Relaxed structures from a DFT study of the etch step *NbF4 + *F → NbF5(g) (the Nb is an adatom, and takes F from the terrace) on Nb(110) with 3.3 F per nm² on its terrace

They can include metastable forms and reference structures, such as a clean host or a free molecule. Learned potentials proposed many of the starting structures, and made any amorphous part.

A slab (F8Nb65), relaxed in r2SCAN+rVV10 with the first 32 atoms held:
73
Lattice="11.4108 0 0 -3.8036 10.7582 0 0 0 22.5" pbc="T T F"
Nb 0.951 1.345 6
Nb 3.804 1.345 6
Nb 6.656 1.345 6
Nb 9.509 1.345 6
Nb 0 4.034 6
Nb 2.853 4.034 6
Nb 5.705 4.034 6
Nb 8.558 4.034 6
Nb -0.951 6.724 6
Nb 1.902 6.724 6
Nb 4.755 6.724 6
Nb 7.607 6.724 6
Nb -1.902 9.413 6
Nb 0.951 9.413 6
Nb 3.804 9.413 6
Nb 6.656 9.413 6
Nb 0 0 8.329
Nb 2.853 0 8.329
Nb 5.705 0 8.329
Nb 8.558 0 8.329
Nb -0.951 2.69 8.329
Nb 1.902 2.69 8.329
Nb 4.755 2.69 8.329
Nb 7.607 2.69 8.329
Nb -1.902 5.379 8.329
Nb 0.951 5.379 8.329
Nb 3.804 5.379 8.329
Nb 6.656 5.379 8.329
Nb -2.853 8.069 8.329
Nb 0 8.069 8.329
Nb 2.853 8.069 8.329
Nb 5.705 8.069 8.329
Nb 9.487 1.357 10.638
Nb 2.796 3.944 10.567
Nb 5.729 4.023 10.63
Nb 7.616 6.738 10.634
Nb 4.811 6.804 10.572
Nb 6.657 9.423 10.647
Nb 0.95 1.347 10.702
Nb 3.817 1.327 10.652
Nb 6.636 1.34 10.66
Nb -0.025 4.033 10.723
Nb 8.551 4.06 10.661
Nb -0.939 6.71 10.695
Nb 1.888 6.726 10.653
Nb -1.873 9.401 10.701
Nb 0.974 9.4 10.688
Nb 3.787 9.433 10.702
Nb 3.8 5.353 12.501
Nb 7.573 2.715 12.781
Nb 5.776 8.088 12.84
Nb 5.683 0.031 12.944
Nb 1.955 2.631 12.943
Nb 9.417 5.428 12.929
Nb 0.107 8.003 12.931
Nb 8.56 8.052 12.943
Nb 8.567 0.024 12.975
Nb 11.31 0.05 12.959
Nb 10.378 2.684 12.961
Nb -0.876 10.753 12.965
Nb 4.691 2.672 13.084
Nb 0.959 5.379 13.129
Nb 6.631 5.484 13.104
Nb 2.828 8.018 13.154
F 1.414 0.953 14.326
F -0.65 4.328 14.342
F -1.393 9.041 14.276
F 3.341 9.856 14.365
Nb 3.838 5.312 14.902
F 4.279 3.318 15.141
F 5.858 5.582 15.147
F 1.861 4.902 15.162
F 3.434 7.276 15.201

A slab (F8Nb65), relaxed in r2SCAN+rVV10 with the first 32 atoms held:
73
Lattice="11.4108 0 0 -3.8036 10.7582 0 0 0 22.5" pbc="T T F"
Nb 0.951 1.345 6
Nb 3.804 1.345 6
Nb 6.656 1.345 6
Nb 9.509 1.345 6
Nb 0 4.034 6
Nb 2.853 4.034 6
Nb 5.705 4.034 6
Nb 8.558 4.034 6
Nb -0.951 6.724 6
Nb 1.902 6.724 6
Nb 4.755 6.724 6
Nb 7.607 6.724 6
Nb -1.902 9.413 6
Nb 0.951 9.413 6
Nb 3.804 9.413 6
Nb 6.656 9.413 6
Nb 0 0 8.329
Nb 2.853 0 8.329
Nb 5.705 0 8.329
Nb 8.558 0 8.329
Nb -0.951 2.69 8.329
Nb 1.902 2.69 8.329
Nb 4.755 2.69 8.329
Nb 7.607 2.69 8.329
Nb -1.902 5.379 8.329
Nb 0.951 5.379 8.329
Nb 3.804 5.379 8.329
Nb 6.656 5.379 8.329
Nb -2.853 8.069 8.329
Nb 0 8.069 8.329
Nb 2.853 8.069 8.329
Nb 5.705 8.069 8.329
Nb 2.761 3.951 10.561
Nb 5.715 4.009 10.646
Nb 8.557 4.051 10.649
Nb 7.628 6.699 10.632
Nb 1.869 6.761 10.633
Nb 4.81 6.798 10.564
Nb 6.672 9.401 10.643
Nb 0.952 1.331 10.701
Nb 3.791 1.331 10.669
Nb 6.64 1.335 10.699
Nb 9.501 1.361 10.665
Nb -0.024 4.036 10.7
Nb -0.933 6.7 10.692
Nb -1.874 9.378 10.696
Nb 0.959 9.407 10.678
Nb 3.786 9.435 10.713
Nb 3.734 5.387 12.478
Nb 10.405 2.691 12.844
Nb 5.805 8.027 12.826
Nb 4.615 2.647 12.944
Nb 7.567 2.7 12.911
Nb 9.449 5.351 12.905
Nb 0.098 8.034 12.941
Nb 8.561 7.989 12.947
Nb 5.649 0.021 13.009
Nb 11.341 0 12.961
Nb -0.935 10.731 12.973
Nb 4.836 10.719 12.952
Nb 1.911 2.693 13.072
Nb 0.967 5.408 13.106
Nb 6.606 5.381 13.108
Nb 2.823 8.075 13.159
F 6.149 1.782 14.322
F -1.413 9.018 14.291
F 1.407 0.94 14.368
F 3.372 9.913 14.373
F 3.453 3.21 14.887
Nb 3.653 5.314 14.862
F 5.685 5.224 15.141
F 1.626 5.178 15.16
F 3.431 7.299 15.198

A slab (F8Nb65), relaxed in r2SCAN+rVV10 with the first 32 atoms held:
73
Lattice="11.4108 0 0 -3.8036 10.7582 0 0 0 22.5" pbc="T T F"
Nb 0.951 1.345 6
Nb 3.804 1.345 6
Nb 6.656 1.345 6
Nb 9.509 1.345 6
Nb 0 4.034 6
Nb 2.853 4.034 6
Nb 5.705 4.034 6
Nb 8.558 4.034 6
Nb -0.951 6.724 6
Nb 1.902 6.724 6
Nb 4.755 6.724 6
Nb 7.607 6.724 6
Nb -1.902 9.413 6
Nb 0.951 9.413 6
Nb 3.804 9.413 6
Nb 6.656 9.413 6
Nb 0 0 8.329
Nb 2.853 0 8.329
Nb 5.705 0 8.329
Nb 8.558 0 8.329
Nb -0.951 2.69 8.329
Nb 1.902 2.69 8.329
Nb 4.755 2.69 8.329
Nb 7.607 2.69 8.329
Nb -1.902 5.379 8.329
Nb 0.951 5.379 8.329
Nb 3.804 5.379 8.329
Nb 6.656 5.379 8.329
Nb -2.853 8.069 8.329
Nb 0 8.069 8.329
Nb 2.853 8.069 8.329
Nb 5.705 8.069 8.329
Nb 3.805 1.337 10.635
Nb 9.486 1.378 10.637
Nb 2.861 4.029 10.641
Nb 8.545 4.055 10.603
Nb 7.614 6.722 10.623
Nb 6.66 9.424 10.636
Nb 0.957 1.346 10.694
Nb 6.632 1.353 10.661
Nb 5.682 4.039 10.66
Nb -0.004 4.063 10.683
Nb -0.952 6.715 10.705
Nb 1.922 6.704 10.65
Nb 4.777 6.721 10.683
Nb -1.884 9.398 10.719
Nb 0.96 9.377 10.664
Nb 3.802 9.411 10.657
Nb 8.58 0.072 12.813
Nb 6.706 5.34 12.826
Nb 5.811 8.109 12.835
Nb 1.956 2.629 12.913
Nb 4.741 2.628 12.922
Nb 10.334 2.744 12.901
Nb 1 5.338 12.949
Nb 2.949 8.068 12.946
Nb -0.88 10.732 12.914
Nb 1.851 10.721 12.947
Nb 11.325 0.069 12.969
Nb 7.604 2.75 12.952
Nb 9.419 5.4 12.953
Nb 8.447 8.148 12.978
Nb 3.838 5.263 13.12
Nb 0.127 8.003 13.148
F 6.268 1.584 14.301
F 0.44 1.801 14.279
F -1.622 7.045 14.325
F -2.365 9.866 14.306
Nb 2.017 6.675 15.038
F 0.765 5.08 15.146
F 3.293 8.256 15.119
F 3.655 5.48 15.239
F 0.502 7.96 15.321

A slab (F3Nb64), relaxed in r2SCAN+rVV10 with the first 32 atoms held:
67
Lattice="11.4108 0 0 -3.8036 10.7582 0 0 0 22.5" pbc="T T F"
Nb 0.951 1.345 6
Nb 3.804 1.345 6
Nb 6.656 1.345 6
Nb 9.509 1.345 6
Nb 0 4.034 6
Nb 2.853 4.034 6
Nb 5.705 4.034 6
Nb 8.558 4.034 6
Nb -0.951 6.724 6
Nb 1.902 6.724 6
Nb 4.755 6.724 6
Nb 7.607 6.724 6
Nb -1.902 9.413 6
Nb 0.951 9.413 6
Nb 3.804 9.413 6
Nb 6.656 9.413 6
Nb 0 0 8.329
Nb 2.853 0 8.329
Nb 5.705 0 8.329
Nb 8.558 0 8.329
Nb -0.951 2.69 8.329
Nb 1.902 2.69 8.329
Nb 4.755 2.69 8.329
Nb 7.607 2.69 8.329
Nb -1.902 5.379 8.329
Nb 0.951 5.379 8.329
Nb 3.804 5.379 8.329
Nb 6.656 5.379 8.329
Nb -2.853 8.069 8.329
Nb 0 8.069 8.329
Nb 2.853 8.069 8.329
Nb 5.705 8.069 8.329
Nb 2.844 4.035 10.635
Nb 8.545 4.054 10.635
Nb 1.921 6.705 10.631
Nb 7.616 6.718 10.633
Nb 0.939 1.347 10.715
Nb 3.801 1.359 10.672
Nb 6.643 1.355 10.693
Nb 9.485 1.368 10.685
Nb -0.018 4.037 10.669
Nb 5.693 4.037 10.661
Nb -0.945 6.727 10.671
Nb 4.773 6.718 10.65
Nb -1.885 9.415 10.697
Nb 0.972 9.397 10.652
Nb 3.815 9.415 10.663
Nb 6.66 9.412 10.653
Nb 4.656 2.719 12.923
Nb 10.343 2.753 12.939
Nb 3.78 5.349 12.885
Nb 0.956 5.376 12.866
Nb 6.652 5.403 12.866
Nb 9.469 5.383 12.896
Nb 0.143 8.017 12.877
Nb 2.902 8.03 12.88
Nb -2.837 8.08 12.946
Nb 5.763 8.079 12.867
Nb -0.822 10.697 12.91
Nb 4.792 10.739 12.862
Nb 11.35 0.035 12.977
Nb 1.865 2.711 12.958
Nb 7.561 2.753 12.965
Nb 1.904 10.743 12.98
F 0.436 1.72 14.308
F 6.172 1.673 14.312
F -2.335 9.812 14.286

A slab (F8Nb65), relaxed in r2SCAN+rVV10 with the first 32 atoms held:
73
Lattice="11.4108 0 0 -3.8036 10.7582 0 0 0 22.5" pbc="T T F"
Nb 0.951 1.345 6
Nb 3.804 1.345 6
Nb 6.656 1.345 6
Nb 9.509 1.345 6
Nb 0 4.034 6
Nb 2.853 4.034 6
Nb 5.705 4.034 6
Nb 8.558 4.034 6
Nb -0.951 6.724 6
Nb 1.902 6.724 6
Nb 4.755 6.724 6
Nb 7.607 6.724 6
Nb -1.902 9.413 6
Nb 0.951 9.413 6
Nb 3.804 9.413 6
Nb 6.656 9.413 6
Nb 0 0 8.329
Nb 2.853 0 8.329
Nb 5.705 0 8.329
Nb 8.558 0 8.329
Nb -0.951 2.69 8.329
Nb 1.902 2.69 8.329
Nb 4.755 2.69 8.329
Nb 7.607 2.69 8.329
Nb -1.902 5.379 8.329
Nb 0.951 5.379 8.329
Nb 3.804 5.379 8.329
Nb 6.656 5.379 8.329
Nb -2.853 8.069 8.329
Nb 0 8.069 8.329
Nb 2.853 8.069 8.329
Nb 5.705 8.069 8.329
Nb 0.015 4.029 10.647
Nb 2.863 4.016 10.641
Nb 8.543 4.029 10.635
Nb -1.89 9.394 10.644
Nb 0.966 9.394 10.617
Nb 3.781 9.431 10.614
Nb 6.63 9.439 10.636
Nb 0.957 1.335 10.661
Nb 3.818 1.318 10.682
Nb 6.638 1.365 10.685
Nb 9.509 1.367 10.694
Nb 5.686 4.028 10.652
Nb -0.932 6.7 10.708
Nb 1.905 6.717 10.705
Nb 4.75 6.739 10.653
Nb 7.608 6.721 10.684
Nb 2.855 8.127 12.832
Nb 7.608 2.752 12.934
Nb 9.531 5.307 12.906
Nb 3.801 5.351 12.878
Nb 6.677 5.361 12.896
Nb 5.646 8.196 12.886
Nb -0.862 10.606 12.859
Nb 1.939 10.712 12.861
Nb 7.631 10.688 12.934
Nb 8.543 0.026 12.962
Nb 1.904 2.617 12.954
Nb 10.421 2.786 12.968
Nb -0.045 8.089 12.967
Nb 8.481 8.112 12.961
Nb 1.009 5.236 13.145
Nb 4.79 2.67 13.155
F 1.459 0.846 14.25
F 9.103 1.683 14.33
F -1.478 6.994 14.296
F 7.021 7.052 14.267
F 3.968 5.509 15.022
Nb 2.767 3.872 15.172
F 1.319 5.332 15.241
F 4.564 2.913 15.274
F 1.828 2.66 16.27

A slab (F8Nb65), relaxed in r2SCAN+rVV10 with the first 32 atoms held:
73
Lattice="11.4108 0 0 -3.8036 10.7582 0 0 0 22.5" pbc="T T F"
Nb 0.951 1.345 6
Nb 3.804 1.345 6
Nb 6.656 1.345 6
Nb 9.509 1.345 6
Nb 0 4.034 6
Nb 2.853 4.034 6
Nb 5.705 4.034 6
Nb 8.558 4.034 6
Nb -0.951 6.724 6
Nb 1.902 6.724 6
Nb 4.755 6.724 6
Nb 7.607 6.724 6
Nb -1.902 9.413 6
Nb 0.951 9.413 6
Nb 3.804 9.413 6
Nb 6.656 9.413 6
Nb 0 0 8.329
Nb 2.853 0 8.329
Nb 5.705 0 8.329
Nb 8.558 0 8.329
Nb -0.951 2.69 8.329
Nb 1.902 2.69 8.329
Nb 4.755 2.69 8.329
Nb 7.607 2.69 8.329
Nb -1.902 5.379 8.329
Nb 0.951 5.379 8.329
Nb 3.804 5.379 8.329
Nb 6.656 5.379 8.329
Nb -2.853 8.069 8.329
Nb 0 8.069 8.329
Nb 2.853 8.069 8.329
Nb 5.705 8.069 8.329
Nb 2.828 4.025 10.647
Nb 8.552 4.033 10.614
Nb 7.612 6.724 10.635
Nb 0.962 9.406 10.612
Nb 3.794 9.428 10.635
Nb 6.668 9.417 10.627
Nb 0.957 1.337 10.667
Nb 3.819 1.327 10.689
Nb 9.503 1.339 10.694
Nb 6.644 1.351 10.713
Nb -0.024 4.033 10.658
Nb 5.692 4.033 10.677
Nb -0.937 6.707 10.707
Nb 1.886 6.726 10.69
Nb 4.742 6.74 10.652
Nb -1.88 9.4 10.651
Nb 6.643 5.383 12.777
Nb 2.841 8.141 12.809
Nb 7.614 2.753 12.937
Nb 10.318 2.752 12.933
Nb 3.747 5.36 12.909
Nb 5.745 8.123 12.85
Nb 8.54 8.084 12.904
Nb -0.845 10.653 12.875
Nb 1.853 2.63 12.969
Nb 9.414 5.375 12.98
Nb -0.009 8.125 12.977
Nb -3.756 10.672 12.959
Nb 1.961 10.698 12.964
Nb 4.825 10.712 12.987
Nb 4.636 2.756 13.139
Nb 0.904 5.266 13.117
F 1.478 0.876 14.262
F 10.081 1.033 14.31
F 7.144 1.096 14.312
F -1.402 7.042 14.328
F 3.799 5.548 15.042
Nb 2.641 3.886 15.192
F 1.186 5.328 15.232
F 4.482 2.978 15.262
F 1.751 2.658 16.306

A slab (F8Nb65), relaxed in r2SCAN+rVV10 with the first 32 atoms held:
73
Lattice="11.4108 0 0 -3.8036 10.7582 0 0 0 22.5" pbc="T T F"
Nb 0.951 1.345 6
Nb 3.804 1.345 6
Nb 6.656 1.345 6
Nb 9.509 1.345 6
Nb 0 4.034 6
Nb 2.853 4.034 6
Nb 5.705 4.034 6
Nb 8.558 4.034 6
Nb -0.951 6.724 6
Nb 1.902 6.724 6
Nb 4.755 6.724 6
Nb 7.607 6.724 6
Nb -1.902 9.413 6
Nb 0.951 9.413 6
Nb 3.804 9.413 6
Nb 6.656 9.413 6
Nb 0 0 8.329
Nb 2.853 0 8.329
Nb 5.705 0 8.329
Nb 8.558 0 8.329
Nb -0.951 2.69 8.329
Nb 1.902 2.69 8.329
Nb 4.755 2.69 8.329
Nb 7.607 2.69 8.329
Nb -1.902 5.379 8.329
Nb 0.951 5.379 8.329
Nb 3.804 5.379 8.329
Nb 6.656 5.379 8.329
Nb -2.853 8.069 8.329
Nb 0 8.069 8.329
Nb 2.853 8.069 8.329
Nb 5.705 8.069 8.329
Nb 0.948 1.333 10.635
Nb 0.009 4.016 10.643
Nb 5.675 4.058 10.637
Nb 4.773 6.728 10.621
Nb -1.885 9.388 10.611
Nb 0.94 9.403 10.647
Nb 3.776 9.421 10.635
Nb 3.792 1.354 10.703
Nb 6.615 1.376 10.67
Nb 9.492 1.357 10.697
Nb 2.856 4.043 10.66
Nb 8.543 4.034 10.666
Nb -0.915 6.681 10.671
Nb 1.935 6.692 10.689
Nb 7.619 6.72 10.677
Nb 6.661 9.413 10.686
Nb 5.69 0.007 12.827
Nb 2.907 8.073 12.802
Nb 1.835 2.636 12.894
Nb 7.534 2.743 12.903
Nb -1.861 5.324 12.911
Nb 6.624 5.385 12.913
Nb -2.73 8.042 12.93
Nb -0.004 8.04 12.862
Nb 5.613 8.125 12.948
Nb -3.743 10.643 12.888
Nb 8.48 0.029 12.959
Nb 10.4 2.739 12.978
Nb 3.844 5.404 13.038
Nb -1.001 10.645 12.985
Nb 4.803 2.762 13.12
Nb 0.907 5.27 13.175
F 8.983 1.71 14.298
F 8.044 6.414 14.269
F 6.16 9.814 14.303
F 2.511 1.267 14.578
F 3.714 5.239 15.149
F 4.395 2.827 15.218
Nb 2.5 3.607 15.205
F 1.221 5.22 15.258
F 1.3 2.775 16.399
